Relaxed structures from a DFT study of antisite disorder in Al3V (I4/mmm); D022 structure, long-range order parameter 0.75, where 1 is ordered and 0 random

They can include metastable forms, forms that only their symmetry keeps from distorting, and reference structures, such as a clean host or a free molecule. Many lattices were held, and may come from another functional. Learned potentials proposed many of the starting structures, and made any amorphous part.

A periodic cell (144 Al and 48 V atoms), relaxed in PBEsol with the lattice free:
192
Lattice="7.557 -7.6292 8.1191 -11.3206 -3.8111 8.1087 -3.7822 -11.466 -8.1356" pbc="T T T"
Al -3.705 -9.544 -6.134
Al -3.727 -11.499 -4.226
V -5.699 -13.385 -4.112
V -1.907 -13.407 -4.091
V -5.607 -9.621 -4.139
V -1.925 -9.542 -4.113
Al -3.77 -7.675 -4.082
V -9.469 -13.372 -4.046
Al -5.721 -15.291 -2.085
Al -7.583 -13.327 -2.101
Al -3.793 -13.321 -2.074
Al -0.02 -13.342 -2.092
Al -5.666 -11.453 -2.084
Al -1.912 -11.459 -2.073
Al -7.555 -9.605 -2.076
Al -3.779 -9.572 -2.085
Al -0.08 -9.568 -2.074
Al -5.692 -7.684 -2.055
Al -1.848 -15.275 -2.022
Al -1.915 -7.631 -2.032
Al -3.746 -5.736 -1.991
V -1.777 -17.21 0.02
Al 1.846 -17.13 -0.022
Al -7.543 -15.367 -0.028
Al -3.8 -15.377 -0.034
V -11.354 -15.199 0.035
V 0.027 -15.162 0.008
Al -9.451 -13.301 0.011
Al -5.689 -13.3 -0.047
Al -1.888 -13.306 -0.019
Al 1.896 -13.328 -0.019
V -7.592 -11.398 0.014
V -3.756 -11.42 0.003
V -0.006 -11.434 -0.034
Al -5.658 -9.549 -0.033
Al -1.903 -9.531 -0.031
V -7.543 -7.675 -0.028
V -3.782 -7.635 0.004
V -0.019 -7.647 -0.046
Al -1.894 -5.702 0.09
V -3.803 -3.882 0.069
V -0.065 -3.856 0.063
Al -1.967 -2.004 0.102
V -13.214 -15.385 1.835
Al -3.753 -17.278 1.928
V -0.057 -17.198 1.884
Al -1.858 -15.321 1.94
Al 0.007 -13.305 1.943
Al -1.863 -19.127 1.967
Al 1.818 -19.073 2.012
Al -7.547 -17.253 1.952
Al -11.345 -17.199 1.958
Al 1.891 -15.364 1.968
Al -9.455 -15.317 1.953
Al -5.642 -15.279 1.974
Al -11.442 -13.361 1.994
Al -7.513 -13.305 2.002
Al -3.782 -13.3 2.004
Al 3.786 -13.335 2.002
Al -9.462 -11.372 2.032
Al -5.66 -11.406 2.022
Al -1.862 -11.356 2.025
Al 1.877 -11.362 1.996
Al -7.557 -9.534 2.04
Al -3.778 -9.533 2.028
Al 0.004 -9.51 2.006
Al -5.664 -7.67 1.997
Al -1.877 -7.655 2.012
Al -9.438 -7.64 2.023
Al 1.821 -7.623 2.016
Al -3.745 -5.734 2.043
Al -0.038 -5.684 2.05
Al 1.887 -3.83 2.001
Al -0.001 -1.992 2.017
Al -5.678 -3.812 2.061
Al -3.802 -1.969 2.105
V -1.958 -3.815 2.17
Al -0.022 -19.054 3.948
V -1.923 -17.242 3.935
Al -11.447 -15.335 3.905
Al -11.318 -19.077 4.016
Al -3.774 -19.108 4.029
Al -7.485 -19.012 4.039
V -9.409 -17.15 3.975
V -5.603 -17.155 3.957
Al 0.022 -15.436 4.022
Al -7.507 -15.284 3.969
Al -3.753 -15.289 3.972
Al -9.506 -13.4 4.017
V -5.629 -13.34 4.043
Al -1.778 -13.337 4.047
Al -11.403 -11.395 4.04
V -1.878 -9.487 4.046
V 1.911 -9.475 4.02
Al -0.019 -3.829 4.049
Al 1.829 -13.37 4.06
V 5.615 -13.319 4.066
Al -7.541 -11.419 4.083
Al -3.756 -11.405 4.06
Al 3.787 -11.392 4.084
Al 0.03 -11.335 4.118
V -9.471 -9.532 4.09
V -5.658 -9.543 4.093
Al -7.572 -7.656 4.083
Al -3.758 -7.675 4.064
Al -11.329 -7.624 4.081
Al 0.005 -7.617 4.056
Al 3.758 -7.642 4.054
V -9.425 -5.742 4.1
Al -5.66 -5.712 4.059
V -1.876 -5.727 4.063
V 1.879 -5.74 4.075
V -3.772 -3.858 4.079
V 0.027 -13.411 5.886
Al -3.749 -17.153 6.031
Al -7.52 -17.141 6.029
Al -9.449 -15.327 6.018
Al -5.629 -15.275 6.039
Al -1.834 -15.298 6.042
Al -7.511 -13.403 6.044
Al -7.487 -20.95 6.076
Al -3.786 -20.95 6.104
Al -1.896 -19.074 6.066
Al -9.423 -19.005 6.056
Al -5.633 -19.036 6.078
Al -3.789 -13.374 6.099
Al -9.501 -11.415 6.059
Al -5.6 -11.439 6.093
Al -1.818 -11.434 6.089
Al 1.85 -11.447 6.112
Al 5.646 -11.435 6.116
Al -3.744 -9.556 6.099
Al 3.777 -9.551 6.115
Al -11.383 -9.526 6.096
Al -7.556 -9.497 6.094
Al 0.028 -9.495 6.082
Al -1.882 -7.669 6.083
Al 5.676 -7.666 6.096
Al 1.918 -7.638 6.129
Al -11.299 -5.75 6.129
Al -3.815 -5.758 6.11
Al 0.051 -5.792 6.128
Al 3.764 -5.711 6.117
Al -9.413 -3.815 6.107
Al -5.679 -3.8 6.137
Al -5.658 -7.681 6.165
Al -9.452 -7.628 6.174
Al -7.565 -5.733 6.192
Al -9.478 -13.382 8.024
Al -1.808 -13.37 7.985
Al 1.82 -13.386 8.017
Al -5.663 -20.932 8.143
V -7.548 -18.99 8.069
V -3.753 -19.006 8.129
Al -5.633 -17.134 8.083
Al -1.884 -17.143 8.091
V -7.566 -15.277 8.078
V -3.738 -15.258 8.089
Al -5.62 -13.391 8.13
V -3.729 -11.463 8.139
Al -7.551 -11.42 8.123
Al -1.859 -9.564 8.122
Al 1.906 -9.583 8.142
Al -9.502 -9.521 8.128
V -7.524 -7.72 8.147
V -3.78 -7.694 8.124
V 0.045 -7.706 8.112
V 3.751 -7.625 8.146
Al -1.883 -5.87 8.073
V -5.737 -5.757 8.117
V 0.011 -11.436 8.15
Al -5.591 -9.555 8.194
V -9.345 -5.688 8.163
Al -11.268 -3.881 8.158
Al -5.67 -19.015 10.114
Al -5.649 -15.246 10.143
Al -7.538 -13.371 10.129
Al -0.049 -13.372 10.148
Al -1.861 -7.656 10.133
Al -5.656 -7.599 10.121
Al -3.785 -17.136 10.15
Al -3.719 -13.364 10.174
Al -5.56 -11.499 10.208
Al -1.881 -11.464 10.183
Al -3.692 -9.556 10.197
Al -7.555 -9.523 10.181
Al 0.008 -9.544 10.163
V -5.648 -13.351 12.191
V -3.683 -11.478 12.229
Al -0.052 -11.394 12.224
Al -5.538 -9.588 12.201
V -1.884 -9.485 12.211

A periodic cell (144 Al and 48 V atoms), relaxed in PBEsol with the lattice free:
192
Lattice="1.9034 -5.7183 12.2138 -13.2643 1.9045 4.0616 -5.6716 -13.2743 -4.0456" pbc="T T T"
Al -7.58 -13.31 -1.965
V -9.411 -11.392 -1.969
Al -5.672 -11.305 -2.034
Al -3.82 -9.443 -2.026
V -7.557 -11.409 -0.082
Al -9.435 -13.314 -0.032
Al -5.685 -13.271 -0.001
V -15.144 -11.399 0.034
V -3.794 -11.37 -0.015
Al -5.687 -9.459 0.031
V -3.757 -7.589 -0.031
V -11.375 -7.504 0.029
Al -5.674 -5.709 0.025
Al -1.907 -5.699 -0.01
V -3.815 -3.849 0.015
Al -1.905 -2.027 0.029
Al -11.219 -11.33 0.063
Al -13.179 -9.502 0.058
Al -9.435 -9.451 0.064
V -7.565 -7.548 0.056
Al -17.026 -11.361 2.012
Al -15.145 -9.509 2.041
Al -3.775 -9.489 2.033
V -11.257 -9.382 2.002
V -9.555 -7.638 1.972
Al -1.903 -7.597 2.032
Al -13.184 -7.545 2.021
Al -7.639 -5.712 2.012
Al -3.777 -5.706 2.047
Al -15.138 -5.594 1.989
Al -11.342 -5.649 2.034
Al -5.689 -3.857 2.045
Al -1.884 -3.864 2.043
Al -13.209 -3.792 2.006
Al -9.493 -3.769 2.046
Al -7.533 -1.922 2.031
Al -5.69 -15.181 2.113
Al -11.331 -13.366 2.078
Al -7.591 -13.274 2.082
Al -3.773 -13.261 2.097
Al -9.407 -11.381 2.126
Al -5.697 -11.375 2.06
Al -13.205 -11.342 2.062
Al -7.552 -9.461 2.059
Al -5.656 -7.573 2.053
Al -3.782 -2.02 2.082
V -11.388 -1.932 2.1
Al -5.654 -0.02 2.054
Al -11.332 -7.537 3.944
Al -11.365 -11.347 3.991
Al -9.42 -9.455 3.976
V -13.264 -9.42 4.037
Al -15.149 -7.563 4.021
Al -7.58 -7.524 3.97
V -13.319 -5.639 4.027
V -9.469 -5.625 4.029
V -11.362 -3.762 4.023
Al -7.549 -3.825 4.048
V -13.233 -1.979 4.037
Al -11.334 -0.061 4.032
Al -7.577 -15.192 4.096
Al -17.02 -13.323 4.052
V -13.217 -13.321 4.122
V -9.481 -13.326 4.105
V -5.682 -13.272 4.066
Al -15.099 -11.362 4.07
V -7.518 -11.358 4.082
Al -3.776 -11.37 4.07
V -5.648 -9.476 4.095
V -1.91 -9.461 4.067
Al -3.782 -7.59 4.08
V -5.645 -5.69 4.089
V -1.897 -5.732 4.077
Al -3.765 -3.845 4.098
V -9.449 -1.951 4.072
V -5.661 -1.984 4.077
V -1.872 -1.958 4.087
Al -7.567 -0.057 4.072
Al -9.433 -11.373 5.972
Al -11.372 -5.673 6.015
Al -7.573 -17.011 6.114
Al -3.78 -16.997 6.083
Al -5.648 -15.16 6.088
Al -11.334 -13.336 6.127
Al -7.589 -13.309 6.091
Al -3.793 -13.278 6.073
Al -13.253 -11.381 6.102
Al -5.683 -11.382 6.078
Al -1.918 -11.363 6.092
Al -15.132 -9.453 6.086
Al -3.794 -9.476 6.114
Al -11.365 -9.4 6.081
Al -7.564 -9.442 6.056
Al -5.671 -7.572 6.103
Al -1.898 -7.6 6.123
Al -13.262 -7.544 6.069
Al -9.477 -7.502 6.088
Al -7.551 -5.697 6.089
Al -3.771 -5.712 6.128
Al -0.022 -5.717 6.139
Al -13.253 -3.832 6.07
Al -9.464 -3.841 6.074
Al -5.657 -3.825 6.12
Al -1.89 -3.835 6.117
Al -11.343 -2.001 6.072
Al -7.56 -1.96 6.106
Al -3.767 -1.934 6.105
Al -13.277 -0.083 6.087
Al -9.396 -0.019 6.091
Al -13.231 -15.212 6.161
Al -9.474 -15.21 6.165
Al -15.107 -13.3 6.187
V -3.759 -15.105 8.148
V -17.031 -13.274 8.128
Al -1.946 -13.23 8.12
V -15.147 -11.38 8.146
Al -11.246 -11.373 8.103
V -3.823 -11.393 8.138
Al -5.674 -9.453 8.143
Al -1.925 -9.509 8.135
Al -13.264 -9.42 8.135
V -11.39 -7.489 8.147
V -7.564 -7.534 8.121
Al -13.28 -5.687 8.129
Al -13.272 -1.978 8.135
Al -9.423 -1.964 8.139
Al -5.657 -16.949 8.212
V -15.155 -15.197 8.172
V -11.384 -15.234 8.212
V -7.552 -15.199 8.175
Al -9.462 -13.356 8.23
Al -13.244 -13.308 8.201
Al -5.681 -13.297 8.163
Al -7.685 -11.391 8.201
Al -9.474 -9.404 8.164
V -3.757 -7.581 8.188
V -0.057 -7.601 8.205
Al -9.469 -5.685 8.154
Al -5.663 -5.708 8.153
Al -1.908 -5.708 8.177
V -7.575 -3.853 8.175
V -11.348 -3.84 8.198
V -3.778 -3.842 8.177
V -0.024 -3.829 8.167
Al -5.668 -1.966 8.161
Al -9.436 -17.079 8.285
Al -15.205 -13.263 10.12
Al -11.405 -17.11 10.212
Al -13.242 -15.206 10.21
Al -9.403 -15.21 10.195
Al -5.717 -15.164 10.22
Al -11.277 -13.31 10.223
Al -7.617 -13.27 10.242
Al -3.797 -13.306 10.197
Al -5.637 -11.394 10.215
Al -1.933 -11.407 10.177
Al -13.262 -11.328 10.178
V -9.547 -11.342 10.19
Al -0.037 -9.565 10.176
Al -7.595 -9.47 10.219
Al -3.793 -9.511 10.194
Al -11.361 -9.438 10.218
Al -1.901 -7.674 10.192
Al -13.288 -7.592 10.184
Al -9.465 -7.617 10.152
Al -5.663 -7.627 10.211
Al -11.43 -5.707 10.205
Al -7.506 -5.732 10.197
Al -3.82 -5.698 10.217
Al -0.013 -5.696 10.178
Al -9.467 -3.79 10.193
Al -5.67 -3.812 10.221
Al -11.384 -1.942 10.25
Al -15.171 -15.167 12.213
Al -13.193 -13.234 12.197
Al -7.593 -11.397 12.194
V -11.342 -11.335 12.161
V -13.328 -9.491 12.183
V -9.473 -9.511 12.158
V -5.641 -9.537 12.201
Al -3.785 -7.66 12.241
V -5.658 -5.717 12.24
Al 1.787 -5.718 12.212
Al -7.559 -3.816 12.241
Al -11.388 -7.655 12.298
Al -7.549 -7.671 12.301
Al -9.443 -5.814 12.319
Al -1.804 -5.667 12.277
Al -11.398 -3.8 12.27
Al -11.398 -5.796 14.259
Al -7.54 -5.784 14.286
Al -9.463 -3.781 14.286

A periodic cell (144 Al and 48 V atoms), relaxed in PBEsol with the lattice free:
192
Lattice="-1.9102 -13.3271 -4.0441 13.3413 -1.9069 -4.0203 5.7374 -5.7087 12.1188" pbc="T T T"
Al 9.52 -15.22 -6.075
Al 11.462 -13.245 -6.068
Al 11.475 -9.534 -6.064
Al 7.688 -13.258 -6.036
V 9.569 -11.379 -5.99
Al 11.467 -15.193 -4.053
V 1.902 -13.288 -4.089
V 5.636 -13.275 -4.053
V 9.613 -13.285 -4.079
Al 3.781 -11.379 -4.076
Al 11.477 -11.411 -4.062
Al 11.476 -7.66 -4.061
V 13.285 -17.096 -4.043
Al 7.663 -15.179 -4.032
Al 7.665 -11.44 -4.033
V 9.567 -9.588 -4.029
V 5.712 -9.519 -4.002
Al 7.648 -7.666 -4.009
V 9.542 -5.779 -3.984
V 11.446 -3.843 -4.041
Al 0.047 -13.294 -2.054
Al 3.753 -5.704 -2.068
Al 11.489 -5.725 -2.062
Al 5.654 -3.838 -2.078
Al 13.356 -3.835 -2.054
Al 11.435 -17.097 -1.978
Al 13.364 -15.273 -2
Al 5.679 -15.172 -2.042
Al 3.766 -13.298 -2.022
Al 7.634 -13.35 -1.968
Al 1.888 -11.416 -2.042
Al 5.642 -11.436 -2.012
Al 13.336 -11.439 -1.997
Al 7.626 -9.551 -1.989
Al 11.489 -9.555 -2.001
Al 0.034 -9.503 -2.033
Al 3.777 -9.53 -2.012
Al 1.893 -7.625 -2.049
Al 5.623 -7.635 -2.003
Al 9.646 -7.65 -2.009
Al 13.333 -7.627 -2.023
Al 7.663 -5.752 -2.02
Al 9.64 -3.83 -2.038
Al 7.714 -1.865 -1.99
Al 9.57 -15.189 -1.947
Al 11.486 -13.342 -1.949
Al 9.618 -11.459 -1.946
Al 1.913 -5.703 -0.085
V 0.075 -3.873 -0.056
V 3.754 -3.814 -0.071
Al 1.946 -1.956 -0.087
Al 13.409 -17.117 0.027
V 7.587 -15.266 0.011
V 15.148 -15.159 0.041
Al 7.68 -11.465 0.002
V 0.005 -11.426 -0.022
V 3.756 -11.404 0.009
V 15.199 -11.435 0.037
Al 13.339 -9.561 0.033
Al 1.875 -9.538 -0.005
Al 5.63 -9.508 0.035
V 0.059 -7.61 0.023
V 3.725 -7.64 0.048
Al 7.639 -7.547 0.012
Al 5.605 -5.73 -0.029
Al 9.697 -5.705 0.006
Al 13.324 -5.658 0.03
Al 7.664 -3.899 -0.006
V 11.522 -3.742 -0.01
Al 5.692 -1.902 -0.048
Al 9.553 -17.096 0.062
V 11.508 -15.251 0.083
V 3.776 -15.21 0.068
Al 1.885 -13.36 0.08
Al 5.637 -13.401 0.082
V 9.568 -13.353 0.065
Al 13.33 -13.336 0.078
V 11.471 -11.411 0.054
Al 9.626 -9.482 0.059
V 11.536 -7.631 0.052
Al 13.401 -19.044 2.039
Al 7.498 -17.068 2.009
Al 11.563 -17.125 2.017
Al 15.208 -17.091 2.011
Al 9.559 -15.201 2.004
V 13.379 -15.244 2.024
Al 7.592 -13.441 1.98
Al 11.502 -13.364 2.012
Al 5.665 -11.482 2.022
Al 9.591 -11.495 2.016
Al 1.863 -11.411 2.02
Al 3.75 -9.544 2.049
Al 7.638 -9.494 1.972
Al 1.892 -7.67 2.018
Al 5.664 -7.585 2.04
Al 3.805 -5.707 2.01
Al 5.632 -3.782 2.02
Al 9.613 -3.774 2.039
Al 1.934 -3.748 2.004
Al 3.802 -1.864 1.999
V 1.959 -15.248 2.089
Al 15.236 -13.367 2.064
Al 3.729 -13.326 2.052
Al 13.365 -11.44 2.067
Al 15.243 -9.574 2.071
Al 11.503 -9.525 2.1
Al 9.614 -7.551 2.078
Al 13.306 -7.594 2.104
Al 7.636 -5.683 2.066
Al 11.485 -5.67 2.074
Al 15.26 -5.617 2.082
V 5.569 -15.207 2.151
Al 9.538 -17.141 4.02
Al 3.711 -15.22 4.022
Al 7.568 -15.206 3.996
Al 11.522 -15.205 3.998
V 9.595 -13.375 3.971
V 13.394 -13.366 4.024
V 5.685 -13.347 3.99
Al 7.651 -11.516 4.028
V 17.131 -9.525 4.046
Al 15.256 -7.628 4.04
V 17.128 -5.802 4.017
V 5.683 -5.652 3.987
Al 11.588 -19.017 4.074
Al 15.245 -18.903 4.101
V 5.622 -17.138 4.066
V 13.418 -17.062 4.066
V 17.166 -17.068 4.074
Al 15.268 -15.245 4.064
Al 11.512 -11.47 4.078
Al 15.266 -11.451 4.078
Al 3.747 -11.437 4.073
Al 5.796 -9.572 4.084
Al 9.483 -9.572 4.072
V 13.405 -9.507 4.115
Al 3.836 -7.669 4.07
Al 7.624 -7.58 4.064
Al 11.452 -7.606 4.142
Al 1.927 -5.69 4.066
V 13.336 -5.717 4.107
V 9.547 -5.613 4.051
Al 3.823 -3.689 4.115
Al 7.578 -3.73 4.088
V 5.665 -15.224 5.847
Al 7.554 -17.059 6.036
Al 3.768 -17.035 6.047
Al 9.579 -15.172 6.024
Al 7.609 -13.397 5.999
Al 3.817 -13.347 6.048
V 7.644 -9.61 5.985
Al 3.88 -5.738 6.044
Al 7.558 -5.666 6.045
Al 9.508 -19.006 6.058
Al 11.521 -17.098 6.091
Al 13.405 -15.254 6.096
Al 11.506 -13.356 6.065
Al 15.29 -13.365 6.073
Al 5.74 -11.46 6.054
Al 9.533 -11.508 6.053
Al 13.402 -11.463 6.102
Al 17.171 -11.466 6.1
Al 11.513 -9.572 6.137
Al 15.279 -9.563 6.141
Al 3.766 -9.547 6.098
Al 5.777 -7.647 6.063
Al 9.406 -7.612 6.066
Al 13.448 -7.617 6.119
Al 17.12 -7.648 6.097
Al 11.429 -5.679 6.057
Al 5.691 -3.791 6.076
Al 5.737 -17.009 7.977
V 7.66 -15.201 8.01
Al 5.728 -13.385 7.973
V 7.611 -11.49 8.045
Al 9.446 -9.567 7.998
Al 5.783 -9.544 8.012
Al 9.429 -5.686 8.044
Al 9.552 -13.338 8.068
V 11.52 -11.483 8.116
V 3.832 -11.423 8.075
Al 13.415 -9.532 8.14
V 15.365 -7.653 8.121
V 7.527 -7.552 8.14
Al 18.996 -7.619 8.069
Al 11.439 -7.504 8.067
Al 5.674 -5.72 8.124
Al 5.762 -11.421 10.045
V 7.641 -9.503 9.998
Al 9.458 -7.617 10.05
Al 5.708 -7.715 10.104
Al 7.636 -5.674 10.096
